Relaxed point defects in Hg2CdTe2Se (Cmc21)

Each is one defect in a periodic cell, named by the atoms that it adds and removes. Nearby atoms may have rearranged, and its site needn't be the most stable one. Unless it was free, the lattice is the bulk crystal's, which may come from another functional.

One interstitial K atom (Cd8Hg16KSe8Te16, charge -1), relaxed in r2SCAN+rVV10:
49
Lattice="0 -7.8 7.412 0 -7.8 -7.412 13.5337 0 0" pbc="T T T"
K 4.575 -7.296 -4.97
Cd 0.114 -5.128 -3.858
Cd 7.092 -9.131 -3.761
Hg 11.293 -9.137 -3.725
Hg 1.773 -8.676 -3.64
Hg 8.931 -5.381 -3.505
Te 4.477 -10.164 -3.067
Se 6.78 -6.673 -2.774
Te 11.408 -6.499 -2.831
Te 9.147 -10.592 -2.706
Se 13.509 -10.384 -2.749
Te 2.445 -6.149 -2.711
Hg 4.654 -3.372 -0.414
Hg 2.019 -14.593 -0.312
Cd 6.817 -14.62 -0.314
Hg 4.7 -10.148 -0.3
Cd 6.791 -6.623 -0.166
Cd 0.016 -2.708 -0.187
Cd 0.035 -10.631 -0.1
Te 4.474 -12.996 0.015
Hg 11.317 -6.53 -0.011
Hg 8.919 -2.403 -0.003
Hg 11.293 -14.164 0.126
Hg 8.965 -10.483 0.145
Hg 2.178 -6.548 0.069
Te 9.012 -5.159 0.798
Se 13.495 -5.166 0.802
Se 0.067 -13.059 0.902
Te 2.277 -9.245 0.879
Te 11.352 -9.177 0.916
Se 6.83 -9.065 0.869
Te 11.338 -1.309 0.874
Te 8.869 -13.133 1.006
Te 2.212 -1.448 0.996
Se 6.709 -1.368 0.961
Te 4.582 -5.486 1.203
Hg 5.587 -11.832 2.994
Cd 13.464 -4.903 3.415
Cd 6.735 -9.164 3.526
Hg 9.066 -5.408 3.574
Hg 2.234 -9.395 3.684
Hg 11.367 -9.086 3.739
Te 2.031 -6.489 4.314
Se 6.891 -6.599 4.447
Hg 4.545 -5.179 4.372
Se 13.51 -10.479 4.576
Te 9.027 -10.424 4.586
Te 11.422 -6.448 4.667
Te 4.483 -9.153 5.273

One interstitial K atom (Cd8Hg16KSe8Te16, atomic moments summing to 0.6 μB), relaxed in r2SCAN+rVV10:
49
Lattice="0 -7.8 7.412 0 -7.8 -7.412 13.5337 0 0" pbc="T T T"
K 4.533 -7.508 -4.884
Cd 0.07 -5.105 -3.857
Cd 7.052 -9.225 -3.762
Hg 11.324 -9.111 -3.713
Hg 8.962 -5.351 -3.624
Hg 1.816 -8.896 -3.508
Te 4.487 -10.307 -3.007
Se 13.448 -10.517 -2.78
Se 6.829 -6.735 -2.796
Te 11.381 -6.475 -2.8
Te 2.365 -6.281 -2.805
Te 9.163 -10.58 -2.701
Cd 6.788 -14.431 -0.244
Hg 4.612 -10.049 -0.248
Cd 6.785 -6.626 -0.176
Cd 13.477 -2.741 -0.236
Cd 13.53 -10.564 -0.131
Hg 8.992 -2.525 -0.061
Hg 2.155 -14.325 -0.049
Hg 11.362 -14.209 0.016
Hg 2.108 -6.469 -0.024
Hg 11.319 -6.477 0.018
Hg 8.942 -10.381 0.136
Hg 4.581 -2.575 0.098
Te 4.542 -12.831 0.484
Te 8.983 -13.077 0.928
Se 0.027 -12.982 0.907
Te 2.205 -9.125 0.869
Te 11.335 -9.133 0.914
Se 6.774 -9.039 0.926
Te 4.537 -5.27 0.887
Te 8.976 -5.191 0.859
Se 13.495 -5.142 0.857
Te 2.114 -1.368 0.947
Se 6.816 -1.255 0.928
Te 11.326 -1.305 0.889
Hg 5.937 -12.231 3
Cd 0.005 -5.095 3.48
Cd 6.645 -8.962 3.594
Hg 11.331 -9.224 3.739
Hg 2.187 -9.116 3.7
Hg 9.061 -5.401 3.651
Hg 4.609 -5.23 3.707
Se 6.809 -6.519 4.538
Te 2.216 -6.45 4.547
Se 0.008 -10.455 4.552
Te 8.931 -10.402 4.55
Te 11.406 -6.555 4.61
Te 4.47 -10.38 4.697

One interstitial K atom (Cd16Hg32KSe16Te32, charge +1), relaxed in r2SCAN+rVV10:
97
Lattice="0 -15.6001 0 -13.5337 -7.8 0 0 -7.8 -14.8241" pbc="T T T"
Hg -11.342 -29.838 -14.808
Hg -8.932 -25.972 -14.771
Hg -4.613 -25.969 -14.773
Hg -2.206 -14.24 -14.804
Te -11.338 -24.717 -14.006
Te -8.972 -20.834 -13.971
Te -4.566 -20.829 -13.964
Te -11.331 -16.931 -13.959
Te -2.213 -16.934 -13.959
Te -2.205 -9.116 -14.008
Se -13.531 -28.574 -13.927
Se -6.772 -24.66 -13.903
Se -6.772 -16.876 -13.949
Te -8.953 -13.051 -13.931
Te -4.588 -13.046 -13.924
Se -0.012 -12.976 -13.93
Cd -13.517 -28.488 -11.288
Cd -6.769 -16.805 -11.316
Cd -0.023 -12.887 -11.291
Hg -11.592 -24.624 -11.237
Cd -6.759 -24.64 -11.247
Hg -8.922 -20.92 -11.161
Hg -4.608 -20.92 -11.152
Hg -1.956 -9.021 -11.238
Hg -11.287 -17.026 -11.146
Hg -2.25 -17.024 -11.147
Hg -9.008 -13.076 -11.121
Hg -4.525 -13.074 -11.112
Te -9.169 -25.917 -10.317
Te -4.368 -10.313 -10.3
Se -6.768 -22.201 -10.226
Te -11.326 -22.046 -10.217
Te -2.209 -22.048 -10.206
Se -13.498 -18.265 -10.237
Se -0.044 -18.266 -10.23
Te -8.945 -18.246 -10.239
Te -4.594 -18.244 -10.239
Se -6.766 -14.405 -10.192
Te -2.194 -14.35 -10.23
Te -11.342 -14.348 -10.234
K -6.772 -11.71 -8.707
Cd -6.775 -22.348 -7.581
Cd -13.501 -18.352 -7.599
Cd -0.055 -18.322 -7.589
Cd -6.738 -14.674 -7.462
Hg -11.335 -21.968 -7.4
Hg -8.993 -18.219 -7.431
Hg -4.565 -18.243 -7.431
Hg -11.333 -14.299 -7.416
Hg -2.216 -14.292 -7.409
Hg -9.355 -10.275 -7.419
Hg -4.271 -10.157 -7.387
Hg -2.177 -6.376 -7.383
Se -6.796 -9.207 -6.639
Te -8.937 -20.874 -6.503
Te -4.593 -20.895 -6.506
Te -11.305 -16.958 -6.501
Se -6.773 -17.04 -6.451
Te -2.263 -16.954 -6.5
Te -8.983 -13.034 -6.53
Te -4.544 -12.993 -6.538
Se -0.036 -12.968 -6.547
Se -13.491 -12.946 -6.545
Te -11.523 -24.608 -6.392
Te -2.015 -9.023 -6.395
Cd -6.759 -8.998 -4.011
Cd -13.532 -20.71 -3.909
Cd -0.008 -5.112 -3.906
Cd -6.77 -16.836 -3.807
Hg -8.962 -20.919 -3.676
Hg -11.327 -17.024 -3.673
Hg -2.209 -17.019 -3.674
Hg -8.987 -13.105 -3.691
Hg -4.554 -13.12 -3.71
Hg -4.579 -5.313 -3.68
Hg -11.326 -9.223 -3.536
Hg -2.211 -9.22 -3.54
Te -11.342 -22.11 -2.8
Se -13.523 -18.303 -2.818
Te -8.977 -18.251 -2.774
Te -4.562 -18.247 -2.775
Se -6.77 -14.377 -2.85
Te -11.348 -14.331 -2.838
Te -2.192 -14.328 -2.837
Te -8.923 -10.421 -2.837
Te -4.608 -10.432 -2.84
Se -6.769 -6.618 -2.85
Te -2.201 -6.509 -2.799
Se -0.016 -2.703 -2.818
Cd -6.765 -14.455 -0.204
Cd -0.01 -10.566 -0.179
Cd -6.767 -6.672 -0.209
Cd 0.001 -2.765 -0.178
Hg -11.362 -14.22 -0.022
Hg -2.183 -14.217 -0.021
Hg -8.961 -10.346 -0.012
Hg -4.586 -10.343 -0.017
